Relaxed structures from a DFT study of S at the Σ5 (001) twist grain boundary in fcc Cu

They can include metastable forms and reference structures, such as a clean host or a free molecule. Learned potentials proposed many of the starting structures, and made any amorphous part.

A periodic cell (Cu149S), relaxed in r2SCAN with the first 20 atoms held:
150
Lattice="5.6536 5.6536 0 -5.6536 5.6536 0 -2.8221 -0.5261 27.4167" pbc="T T T"
Cu 0.778 2.521 0.184
Cu -0.217 4.824 0.183
Cu -3.695 6.005 0.18
Cu 1.959 6.004 0.18
Cu -1.391 6.999 0.187
Cu 4.263 6.999 0.187
Cu 0.778 8.175 0.184
Cu -0.217 10.479 0.183
Cu -1.39 2.632 25.441
Cu -3.695 3.625 25.447
Cu -5.87 4.803 25.442
Cu -0.216 4.804 25.442
Cu -4.876 7.107 25.445
Cu 0.778 7.106 25.445
Cu -1.39 8.286 25.441
Cu -3.695 9.279 25.447
Cu -2.543 0.307 25.665
Cu -2.543 5.96 25.665
Cu -5.37 3.142 27.379
Cu 0.284 3.142 27.379
Cu -0.883 3.107 1.919
Cu -4.226 4.218 1.919
Cu 1.429 4.218 1.918
Cu -1.999 5.333 1.916
Cu 3.655 5.333 1.918
Cu -3.11 7.643 1.923
Cu 2.544 7.643 1.922
Cu -0.883 8.76 1.92
Cu 0.275 0.834 1.981
Cu 0.275 6.489 1.982
Cu -1.438 1.39 3.72
Cu 0.831 2.529 3.72
Cu -2.563 3.652 3.73
Cu 3.092 3.651 3.732
Cu -0.302 4.776 3.718
Cu -3.686 5.91 3.724
Cu 1.969 5.912 3.723
Cu -1.439 7.044 3.721
Cu 0.83 8.183 3.721
Cu -0.302 10.429 3.721
Cu 0.256 0.815 5.501
Cu -0.875 3.076 5.511
Cu -4.268 4.206 5.515
Cu 1.386 4.209 5.51
Cu -2.003 5.335 5.511
Cu 3.65 5.336 5.515
Cu 0.253 6.469 5.503
Cu -3.137 7.599 5.512
Cu 2.516 7.599 5.512
Cu -0.874 8.729 5.514
Cu -1.447 1.368 7.294
Cu 0.811 2.502 7.294
Cu -2.577 3.632 7.298
Cu -0.315 4.761 7.302
Cu -3.713 5.892 7.295
Cu 1.938 5.893 7.295
Cu -1.449 7.02 7.297
Cu 0.812 8.152 7.303
Cu -2.582 9.286 7.298
Cu -0.315 10.418 7.306
Cu -0.891 3.046 9.087
Cu -4.271 4.189 9.09
Cu 1.368 4.183 9.093
Cu -2.023 5.317 9.085
Cu 3.621 5.324 9.083
Cu 0.238 6.442 9.095
Cu -5.414 6.461 9.091
Cu -3.162 7.58 9.08
Cu 2.507 7.577 9.078
Cu -0.896 8.703 9.078
Cu -5.995 4.748 10.819
Cu -1.482 1.357 10.913
Cu 0.8 2.473 10.918
Cu -2.588 3.583 10.896
Cu -0.353 4.725 10.858
Cu -3.701 5.9 10.88
Cu 1.937 5.885 10.881
Cu -1.485 7.021 10.883
Cu 0.813 8.126 10.858
Cu -2.61 9.245 10.877
Cu -4.306 4.21 12.596
Cu 1.309 4.235 12.613
Cu -2.023 5.255 12.639
Cu -5.441 6.377 12.613
Cu 0.155 6.427 12.627
Cu -0.822 8.728 12.607
Cu -0.869 3.022 12.739
Cu 3.63 5.216 12.652
Cu -3.232 1.889 12.757
Cu -3.133 7.622 12.835
Cu -5.882 4.778 14.556
Cu -0.25 4.926 14.578
Cu -4.746 7.226 14.745
Cu -3.54 3.704 14.761
Cu 2.147 3.784 14.757
Cu -2.596 6.052 14.792
Cu 3.118 6.079 14.796
Cu 0.862 7.194 14.76
Cu -1.419 8.184 14.809
S -1.328 2.607 14.969
Cu -0.782 0.874 16.547
Cu -4.232 5.418 16.515
Cu 1.434 5.439 16.524
Cu -0.808 6.544 16.546
Cu 0.309 8.842 16.531
Cu -1.911 9.975 16.54
Cu -3.114 2.042 16.616
Cu 0.352 3.222 16.562
Cu -1.934 4.34 16.567
Cu -3.088 7.709 16.591
Cu -2.514 0.338 18.339
Cu -3.653 3.742 18.348
Cu 2.008 3.743 18.345
Cu -5.907 4.867 18.348
Cu -2.518 5.989 18.339
Cu -4.784 7.122 18.344
Cu 0.868 7.127 18.346
Cu -1.379 8.26 18.338
Cu -1.38 2.605 18.379
Cu -0.25 4.865 18.358
Cu -0.829 0.894 20.136
Cu -3.094 2.027 20.129
Cu -5.353 3.164 20.139
Cu 0.311 3.159 20.145
Cu -1.959 4.294 20.135
Cu -4.22 5.42 20.135
Cu 1.437 5.423 20.134
Cu -0.824 6.557 20.129
Cu -3.086 7.678 20.121
Cu -1.96 9.941 20.128
Cu -2.532 0.323 21.908
Cu -1.408 2.584 21.915
Cu -3.652 3.715 21.917
Cu -5.924 4.852 21.919
Cu -0.267 4.854 21.916
Cu -2.528 5.978 21.906
Cu -4.79 7.099 21.916
Cu 0.862 7.103 21.918
Cu -1.408 8.237 21.918
Cu -3.65 9.367 21.917
Cu -3.093 1.984 23.713
Cu -5.362 3.14 23.651
Cu 0.291 3.14 23.65
Cu -1.982 4.296 23.714
Cu -4.207 5.41 23.712
Cu 1.446 5.41 23.712
Cu -6.518 6.523 23.711
Cu -0.865 6.522 23.71
Cu -3.094 7.637 23.712
Cu -1.982 9.95 23.713

A periodic cell (Cu149S), relaxed in r2SCAN with the first 20 atoms held:
150
Lattice="5.6536 5.6536 0 -5.6536 5.6536 0 -2.8221 -0.5261 27.4167" pbc="T T T"
Cu 0.778 2.521 0.184
Cu -0.217 4.824 0.183
Cu -3.695 6.005 0.18
Cu 1.959 6.004 0.18
Cu -1.391 6.999 0.187
Cu 4.263 6.999 0.187
Cu 0.778 8.175 0.184
Cu -0.217 10.479 0.183
Cu -1.39 2.632 25.441
Cu -3.695 3.625 25.447
Cu -5.87 4.803 25.442
Cu -0.216 4.804 25.442
Cu -4.876 7.107 25.445
Cu 0.778 7.106 25.445
Cu -1.39 8.286 25.441
Cu -3.695 9.279 25.447
Cu -2.543 0.307 25.665
Cu -2.543 5.96 25.665
Cu -5.37 3.142 27.379
Cu 0.284 3.142 27.379
Cu -0.866 3.107 1.922
Cu -4.209 4.218 1.919
Cu 1.445 4.218 1.916
Cu -1.981 5.334 1.919
Cu 3.672 5.334 1.918
Cu -3.093 7.643 1.922
Cu 2.56 7.643 1.922
Cu -0.866 8.759 1.923
Cu 0.291 0.836 1.983
Cu 0.291 6.488 1.982
Cu -1.408 1.39 3.725
Cu 0.863 2.53 3.722
Cu -2.531 3.652 3.732
Cu 3.122 3.652 3.732
Cu -0.268 4.775 3.72
Cu -3.653 5.912 3.722
Cu 2 5.911 3.722
Cu -1.407 7.044 3.725
Cu 0.863 8.183 3.723
Cu -0.27 10.428 3.721
Cu 0.304 0.812 5.503
Cu -0.828 3.077 5.514
Cu -4.221 4.209 5.515
Cu 1.433 4.209 5.517
Cu -1.957 5.333 5.514
Cu 3.698 5.337 5.515
Cu 0.303 6.468 5.504
Cu -3.09 7.598 5.516
Cu 2.562 7.602 5.514
Cu -0.826 8.731 5.516
Cu -1.385 1.368 7.295
Cu 0.872 2.497 7.296
Cu -2.519 3.626 7.306
Cu -0.258 4.765 7.306
Cu -3.645 5.889 7.304
Cu 2.005 5.899 7.295
Cu -1.384 7.018 7.298
Cu 0.87 8.157 7.305
Cu -2.512 9.286 7.299
Cu -0.253 10.422 7.311
Cu -0.817 3.043 9.092
Cu -4.203 4.186 9.101
Cu 1.453 4.189 9.06
Cu -1.953 5.316 9.095
Cu 3.702 5.327 9.093
Cu -5.339 6.455 9.098
Cu 0.319 6.453 9.1
Cu -3.073 7.578 9.08
Cu 2.578 7.577 9.09
Cu -0.815 8.702 9.092
Cu -5.912 4.738 10.846
Cu -0.28 4.747 10.825
Cu -1.4 1.372 10.925
Cu 0.901 2.447 10.875
Cu -2.513 3.599 10.909
Cu -3.631 5.898 10.895
Cu 2.05 5.921 10.898
Cu -1.39 7.005 10.918
Cu 0.922 8.124 10.899
Cu -2.471 9.226 10.875
S 1.501 4.188 12.467
Cu -4.243 4.258 12.631
Cu -5.417 6.393 12.648
Cu 0.29 6.369 12.648
Cu -0.704 3.086 12.68
Cu -1.962 5.241 12.683
Cu 3.738 5.22 12.695
Cu -0.679 8.667 12.676
Cu -3.048 2.013 12.887
Cu -3.066 7.517 12.861
Cu -5.947 4.826 14.604
Cu 1.974 3.766 14.696
Cu -0.391 4.898 14.681
Cu -1.464 2.578 14.844
Cu -3.631 3.72 14.829
Cu -2.657 6.019 14.813
Cu 3.056 6.067 14.829
Cu -4.837 7.188 14.797
Cu 0.824 7.227 14.789
Cu -1.5 8.207 14.824
Cu 0.253 3.205 16.538
Cu 1.357 5.433 16.522
Cu -2.012 9.97 16.517
Cu -0.859 0.891 16.557
Cu -3.152 2.043 16.618
Cu -1.998 4.317 16.579
Cu -4.298 5.425 16.554
Cu -0.874 6.557 16.554
Cu -3.165 7.719 16.576
Cu 0.234 8.855 16.556
Cu -1.429 2.602 18.343
Cu 1.947 3.744 18.343
Cu -2.576 6.001 18.337
Cu 3.08 5.984 18.338
Cu -4.838 7.128 18.346
Cu 0.808 7.122 18.347
Cu -1.443 8.263 18.336
Cu -3.71 3.739 18.353
Cu -5.973 4.865 18.351
Cu -0.304 4.865 18.354
Cu -0.873 0.901 20.131
Cu -3.132 2.027 20.119
Cu -5.395 3.159 20.137
Cu 0.263 3.159 20.139
Cu -1.999 4.292 20.123
Cu -4.264 5.421 20.128
Cu 1.392 5.421 20.13
Cu -0.875 6.554 20.128
Cu -3.133 7.684 20.123
Cu -2 9.942 20.129
Cu -2.56 0.323 21.905
Cu -1.438 2.587 21.913
Cu -3.681 3.714 21.912
Cu -5.951 4.854 21.916
Cu -0.299 4.854 21.915
Cu -2.562 5.976 21.904
Cu -4.819 7.101 21.915
Cu 0.833 7.101 21.912
Cu -1.437 8.237 21.917
Cu -3.681 9.369 21.916
Cu -5.377 3.14 23.649
Cu -3.108 1.985 23.709
Cu 0.276 3.141 23.65
Cu -1.997 4.297 23.713
Cu -4.223 5.41 23.712
Cu 1.431 5.411 23.712
Cu -6.534 6.524 23.709
Cu -0.881 6.522 23.71
Cu -3.109 7.637 23.712
Cu -1.997 9.949 23.714

A periodic cell (Cu149S), relaxed in r2SCAN with the first 20 atoms held:
150
Lattice="5.6536 5.6536 0 -5.6536 5.6536 0 -2.8221 -0.5261 27.4167" pbc="T T T"
Cu 0.778 2.521 0.184
Cu -0.217 4.824 0.183
Cu -3.695 6.005 0.18
Cu 1.959 6.004 0.18
Cu -1.391 6.999 0.187
Cu 4.263 6.999 0.187
Cu 0.778 8.175 0.184
Cu -0.217 10.479 0.183
Cu -1.39 2.632 25.441
Cu -3.695 3.625 25.447
Cu -5.87 4.803 25.442
Cu -0.216 4.804 25.442
Cu -4.876 7.107 25.445
Cu 0.778 7.106 25.445
Cu -1.39 8.286 25.441
Cu -3.695 9.279 25.447
Cu -2.543 0.307 25.665
Cu -2.543 5.96 25.665
Cu -5.37 3.142 27.379
Cu 0.284 3.142 27.379
Cu -0.888 3.11 1.917
Cu -4.229 4.221 1.92
Cu 1.425 4.221 1.919
Cu -2.003 5.336 1.917
Cu 3.651 5.337 1.918
Cu -3.114 7.645 1.923
Cu 2.539 7.646 1.922
Cu -0.887 8.763 1.921
Cu 0.272 0.837 1.982
Cu 0.271 6.49 1.983
Cu -1.446 1.396 3.721
Cu 0.821 2.534 3.721
Cu -2.57 3.657 3.731
Cu 3.083 3.657 3.732
Cu -0.31 4.779 3.721
Cu -3.692 5.916 3.725
Cu 1.961 5.917 3.726
Cu -1.446 7.049 3.721
Cu 0.823 8.187 3.722
Cu -0.31 10.433 3.721
Cu 0.244 0.82 5.504
Cu -0.886 3.083 5.517
Cu -4.28 4.213 5.514
Cu 1.375 4.215 5.514
Cu -2.014 5.344 5.515
Cu 3.64 5.342 5.515
Cu 0.241 6.477 5.504
Cu -3.147 7.608 5.513
Cu 2.504 7.607 5.516
Cu -0.886 8.736 5.514
Cu -1.462 1.371 7.296
Cu 0.801 2.51 7.295
Cu -2.598 3.643 7.3
Cu -0.329 4.776 7.303
Cu -3.728 5.903 7.295
Cu 1.924 5.901 7.296
Cu -1.469 7.034 7.303
Cu 0.793 8.16 7.304
Cu -2.592 9.299 7.306
Cu -0.327 10.422 7.311
Cu -0.908 3.06 9.059
Cu -4.297 4.2 9.098
Cu 1.355 4.197 9.098
Cu -2.051 5.334 9.09
Cu 3.604 5.329 9.093
Cu -5.426 6.466 9.094
Cu 0.22 6.466 9.094
Cu -3.174 7.591 9.089
Cu 2.481 7.583 9.079
Cu -0.912 8.714 9.1
Cu -6.018 4.77 10.848
Cu -0.354 4.794 10.825
Cu -1.531 1.328 10.877
Cu 0.822 2.465 10.893
Cu -2.652 3.615 10.871
Cu -3.725 5.912 10.925
Cu 1.904 5.899 10.918
Cu -1.497 7.025 10.911
Cu 0.8 8.143 10.892
Cu -2.627 9.246 10.9
S -0.92 3 12.466
Cu 1.262 4.215 12.644
Cu -4.365 4.277 12.645
Cu -0.837 8.754 12.632
Cu -2.016 5.216 12.686
Cu 3.558 5.186 12.687
Cu -5.532 6.43 12.693
Cu 0.149 6.471 12.681
Cu -3.238 1.937 12.862
Cu -3.086 7.57 12.883
Cu -5.933 4.829 14.605
Cu -1.34 2.57 14.701
Cu -0.204 4.928 14.686
Cu -3.568 3.723 14.799
Cu 2.124 3.723 14.788
Cu -2.522 6.006 14.844
Cu 3.105 6.041 14.826
Cu -4.691 7.14 14.824
Cu 0.91 7.199 14.809
Cu -1.39 8.177 14.835
Cu -0.787 0.901 16.519
Cu 0.33 3.183 16.523
Cu -1.9 4.287 16.542
Cu -3.041 2.052 16.576
Cu -4.216 5.401 16.554
Cu 1.453 5.418 16.555
Cu -0.787 6.54 16.579
Cu -3.063 7.695 16.617
Cu 0.32 8.838 16.555
Cu -1.905 9.963 16.56
Cu -2.497 0.333 18.337
Cu -1.361 2.594 18.345
Cu -3.633 3.724 18.347
Cu 2.015 3.733 18.348
Cu -2.504 5.972 18.341
Cu -4.777 7.115 18.341
Cu 0.896 7.118 18.338
Cu -0.238 4.847 18.354
Cu -5.894 4.862 18.352
Cu -1.364 8.252 18.354
Cu -0.818 0.891 20.131
Cu -3.077 2.02 20.124
Cu -5.337 3.152 20.138
Cu 0.316 3.15 20.14
Cu -1.945 4.28 20.13
Cu -4.207 5.413 20.13
Cu 1.447 5.416 20.129
Cu -0.814 6.545 20.124
Cu -3.081 7.673 20.119
Cu -1.946 9.937 20.129
Cu -2.523 0.319 21.907
Cu -1.4 2.578 21.916
Cu -3.644 3.71 21.916
Cu -5.913 4.847 21.915
Cu -0.261 4.848 21.915
Cu -2.521 5.972 21.902
Cu -4.782 7.094 21.915
Cu 0.87 7.096 21.914
Cu -1.401 8.231 21.913
Cu -3.644 9.364 21.914
Cu -5.359 3.137 23.65
Cu 0.296 3.137 23.65
Cu -3.089 1.982 23.713
Cu -1.978 4.294 23.713
Cu -4.203 5.408 23.713
Cu 1.45 5.408 23.713
Cu -6.515 6.519 23.71
Cu -0.861 6.52 23.709
Cu -3.09 7.635 23.711
Cu -1.977 9.945 23.711

A periodic cell (Cu149S), relaxed in r2SCAN with the first 20 atoms held:
150
Lattice="5.6536 5.6536 0 -5.6536 5.6536 0 -2.8221 -0.5261 27.4167" pbc="T T T"
Cu 0.778 2.521 0.184
Cu -0.217 4.824 0.183
Cu -3.695 6.005 0.18
Cu 1.959 6.004 0.18
Cu -1.391 6.999 0.187
Cu 4.263 6.999 0.187
Cu 0.778 8.175 0.184
Cu -0.217 10.479 0.183
Cu -1.39 2.632 25.441
Cu -3.695 3.625 25.447
Cu -5.87 4.803 25.442
Cu -0.216 4.804 25.442
Cu -4.876 7.107 25.445
Cu 0.778 7.106 25.445
Cu -1.39 8.286 25.441
Cu -3.695 9.279 25.447
Cu -2.543 0.307 25.665
Cu -2.543 5.96 25.665
Cu -5.37 3.142 27.379
Cu 0.284 3.142 27.379
Cu -0.886 3.126 1.918
Cu -4.228 4.238 1.92
Cu 1.425 4.237 1.919
Cu -2.001 5.353 1.919
Cu 3.652 5.353 1.919
Cu -3.113 7.664 1.918
Cu 2.54 7.663 1.921
Cu -0.886 8.781 1.918
Cu 0.271 0.855 1.983
Cu 0.272 6.508 1.982
Cu -1.445 1.428 3.721
Cu 0.824 2.567 3.722
Cu -2.568 3.689 3.73
Cu 3.085 3.69 3.731
Cu -0.307 4.812 3.719
Cu 1.963 5.95 3.722
Cu -3.691 5.951 3.721
Cu -1.445 7.084 3.72
Cu 0.822 8.222 3.723
Cu -0.308 10.467 3.722
Cu 0.246 0.87 5.503
Cu -0.882 3.132 5.51
Cu -4.276 4.266 5.512
Cu 1.378 4.266 5.514
Cu -2.012 5.393 5.511
Cu 3.642 5.392 5.515
Cu 0.246 6.524 5.501
Cu -3.147 7.655 5.512
Cu 2.507 7.655 5.511
Cu -0.886 8.787 5.515
Cu -1.459 1.444 7.296
Cu 0.799 2.577 7.296
Cu -2.588 3.706 7.296
Cu 3.061 3.705 7.303
Cu -0.33 4.836 7.302
Cu -3.724 5.967 7.295
Cu 1.928 5.97 7.297
Cu -1.459 7.094 7.296
Cu 0.798 8.23 7.294
Cu -0.327 10.491 7.307
Cu -0.91 3.148 9.094
Cu -4.287 4.278 9.09
Cu 1.35 4.28 9.093
Cu -2.047 5.41 9.087
Cu 3.61 5.415 9.078
Cu -5.424 6.55 9.086
Cu 0.224 6.542 9.085
Cu -3.168 7.664 9.077
Cu 2.486 7.68 9.079
Cu -0.904 8.789 9.088
Cu -6.003 4.857 10.818
Cu -1.506 1.473 10.88
Cu 0.793 2.579 10.882
Cu -2.62 3.718 10.916
Cu -0.37 4.871 10.857
Cu -3.737 6 10.914
Cu 1.925 6.004 10.881
Cu -1.509 7.107 10.896
Cu 0.805 8.219 10.876
Cu -2.621 9.358 10.858
Cu -0.857 3.207 12.613
Cu -4.374 4.301 12.607
Cu 1.33 4.365 12.624
Cu 3.628 5.338 12.611
Cu 0.162 6.543 12.639
Cu -0.883 8.823 12.596
Cu -2.07 5.385 12.739
Cu -5.533 6.536 12.651
Cu -3.133 2.003 12.835
Cu -3.204 7.753 12.76
Cu -5.978 4.762 14.555
Cu -0.176 4.785 14.578
Cu -3.535 3.633 14.747
Cu -1.327 2.399 14.765
Cu 2.094 3.677 14.759
Cu 3.082 5.96 14.807
Cu -4.687 7.079 14.793
Cu 0.945 7.136 14.791
Cu -1.4 8.079 14.764
S -2.501 5.872 14.963
Cu -0.786 0.798 16.54
Cu 0.334 3.109 16.523
Cu -4.236 5.323 16.543
Cu 1.44 5.35 16.544
Cu 0.313 8.771 16.518
Cu -1.915 9.884 16.532
Cu -3.054 1.977 16.593
Cu -1.887 4.193 16.565
Cu -0.763 6.473 16.567
Cu -3.065 7.65 16.616
Cu -2.502 0.268 18.337
Cu -1.363 2.535 18.345
Cu -3.642 3.67 18.346
Cu 2.02 3.671 18.345
Cu -5.891 4.794 18.348
Cu -4.77 7.055 18.34
Cu 0.883 7.061 18.341
Cu -1.362 8.192 18.347
Cu -0.239 4.792 18.358
Cu -2.505 5.921 18.377
Cu -3.085 1.974 20.122
Cu -5.339 3.108 20.146
Cu 0.317 3.105 20.143
Cu -1.947 4.231 20.135
Cu -4.214 5.368 20.137
Cu 1.45 5.365 20.128
Cu -6.474 6.504 20.128
Cu -0.813 6.503 20.135
Cu -3.081 7.634 20.128
Cu -1.94 9.893 20.129
Cu -2.524 0.288 21.907
Cu -1.402 2.546 21.916
Cu -3.646 3.679 21.918
Cu -5.916 4.821 21.919
Cu -0.261 4.818 21.915
Cu -2.524 5.942 21.905
Cu -4.783 7.065 21.918
Cu 0.873 7.062 21.917
Cu -1.401 8.202 21.917
Cu -3.642 9.334 21.917
Cu -5.358 3.121 23.648
Cu 0.295 3.121 23.648
Cu -3.089 1.966 23.714
Cu -1.977 4.277 23.711
Cu -4.203 5.392 23.716
Cu 1.45 5.392 23.715
Cu -6.515 6.505 23.711
Cu -0.862 6.504 23.71
Cu -3.09 7.619 23.715
Cu -1.978 9.931 23.712

A periodic cell (Cu149S), relaxed in r2SCAN with the first 20 atoms held:
150
Lattice="5.6536 5.6536 0 -5.6536 5.6536 0 -2.8221 -0.5261 27.4167" pbc="T T T"
Cu 0.778 2.521 0.184
Cu -0.217 4.824 0.183
Cu -3.695 6.005 0.18
Cu 1.959 6.004 0.18
Cu -1.391 6.999 0.187
Cu 4.263 6.999 0.187
Cu 0.778 8.175 0.184
Cu -0.217 10.479 0.183
Cu -1.39 2.632 25.441
Cu -3.695 3.625 25.447
Cu -5.87 4.803 25.442
Cu -0.216 4.804 25.442
Cu -4.876 7.107 25.445
Cu 0.778 7.106 25.445
Cu -1.39 8.286 25.441
Cu -3.695 9.279 25.447
Cu -2.543 0.307 25.665
Cu -2.543 5.96 25.665
Cu -5.37 3.142 27.379
Cu 0.284 3.142 27.379
Cu -0.863 3.111 1.922
Cu -4.205 4.222 1.917
Cu 1.449 4.223 1.916
Cu -1.978 5.338 1.919
Cu 3.676 5.338 1.917
Cu -3.089 7.648 1.92
Cu 2.564 7.648 1.92
Cu -0.862 8.764 1.922
Cu 0.295 0.839 1.982
Cu 0.295 6.493 1.981
Cu -1.399 1.398 3.723
Cu 0.871 2.538 3.721
Cu -2.525 3.661 3.731
Cu 3.131 3.661 3.73
Cu -0.262 4.783 3.718
Cu -3.646 5.921 3.721
Cu 2.008 5.921 3.72
Cu -1.4 7.052 3.723
Cu 0.87 8.191 3.722
Cu -0.262 10.436 3.721
Cu 0.316 0.826 5.504
Cu -0.816 3.089 5.51
Cu -4.21 4.222 5.514
Cu 1.443 4.222 5.51
Cu -1.946 5.347 5.512
Cu 3.708 5.349 5.512
Cu 0.313 6.479 5.499
Cu -3.079 7.612 5.512
Cu 2.574 7.613 5.512
Cu -0.815 8.742 5.515
Cu -1.37 1.384 7.294
Cu 0.888 2.519 7.295
Cu -2.5 3.647 7.299
Cu -0.239 4.781 7.302
Cu -3.632 5.911 7.301
Cu 2.018 5.911 7.294
Cu -1.369 7.034 7.296
Cu 0.888 8.168 7.296
Cu -2.502 9.303 7.296
Cu -0.242 10.435 7.306
Cu -0.795 3.075 9.085
Cu -4.183 4.203 9.078
Cu 1.475 4.208 9.086
Cu -1.922 5.337 9.093
Cu 3.715 5.34 9.089
Cu -5.321 6.483 9.088
Cu 0.339 6.467 9.095
Cu -3.056 7.606 9.077
Cu 2.596 7.591 9.08
Cu -0.802 8.721 9.083
Cu -5.88 4.763 10.816
Cu -1.378 1.4 10.878
Cu 0.94 2.512 10.896
Cu -2.499 3.616 10.882
Cu -0.205 4.749 10.859
Cu -3.604 5.914 10.858
Cu 2.049 5.901 10.917
Cu -1.366 7.039 10.882
Cu 0.932 8.145 10.877
Cu -2.488 9.274 10.91
Cu -0.732 3.078 12.638
Cu -4.208 4.277 12.605
Cu -1.907 5.254 12.63
Cu 3.8 5.317 12.611
Cu 0.286 6.414 12.614
Cu -5.342 6.451 12.595
Cu -0.697 8.739 12.647
Cu 1.501 4.235 12.738
Cu -3.092 1.968 12.833
Cu -3.021 7.527 12.758
Cu -5.901 4.876 14.554
Cu -0.393 4.857 14.581
Cu 2.966 6.013 14.746
Cu -1.517 2.51 14.795
Cu -3.645 3.692 14.806
Cu -2.657 5.972 14.765
Cu -4.826 7.216 14.761
Cu 0.757 7.254 14.756
Cu -1.539 8.223 14.794
S 1.928 3.774 14.968
Cu -0.88 0.874 16.518
Cu -2.007 4.297 16.548
Cu -4.307 5.418 16.531
Cu -0.899 6.54 16.523
Cu 0.219 8.851 16.537
Cu -1.988 9.977 16.543
Cu -3.17 2.018 16.592
Cu 0.193 3.171 16.567
Cu 1.316 5.454 16.562
Cu -3.159 7.651 16.617
Cu -1.45 2.588 18.341
Cu -3.72 3.726 18.339
Cu -5.981 4.852 18.349
Cu -2.588 5.976 18.344
Cu 3.072 5.976 18.343
Cu -4.86 7.11 18.348
Cu 0.795 7.114 18.344
Cu -1.452 8.248 18.339
Cu 1.934 3.727 18.378
Cu -0.327 4.854 18.359
Cu -0.882 0.89 20.136
Cu -3.138 2.02 20.121
Cu -5.4 3.145 20.137
Cu 0.246 3.146 20.145
Cu -2.014 4.282 20.128
Cu -4.279 5.407 20.129
Cu 1.381 5.416 20.134
Cu -0.885 6.545 20.134
Cu -3.143 7.668 20.128
Cu -2.005 9.933 20.136
Cu -2.566 0.317 21.907
Cu -1.445 2.58 21.919
Cu -3.689 3.707 21.917
Cu -5.958 4.844 21.918
Cu -0.305 4.847 21.916
Cu -2.57 5.969 21.907
Cu -4.828 7.093 21.917
Cu 0.828 7.094 21.916
Cu -1.443 8.23 21.918
Cu -3.689 9.362 21.914
Cu -3.112 1.981 23.712
Cu -5.381 3.135 23.65
Cu 0.273 3.137 23.651
Cu -2 4.293 23.714
Cu -4.226 5.407 23.713
Cu 1.427 5.406 23.712
Cu -6.537 6.519 23.71
Cu -0.884 6.518 23.71
Cu -3.111 7.635 23.712
Cu -2.001 9.946 23.714
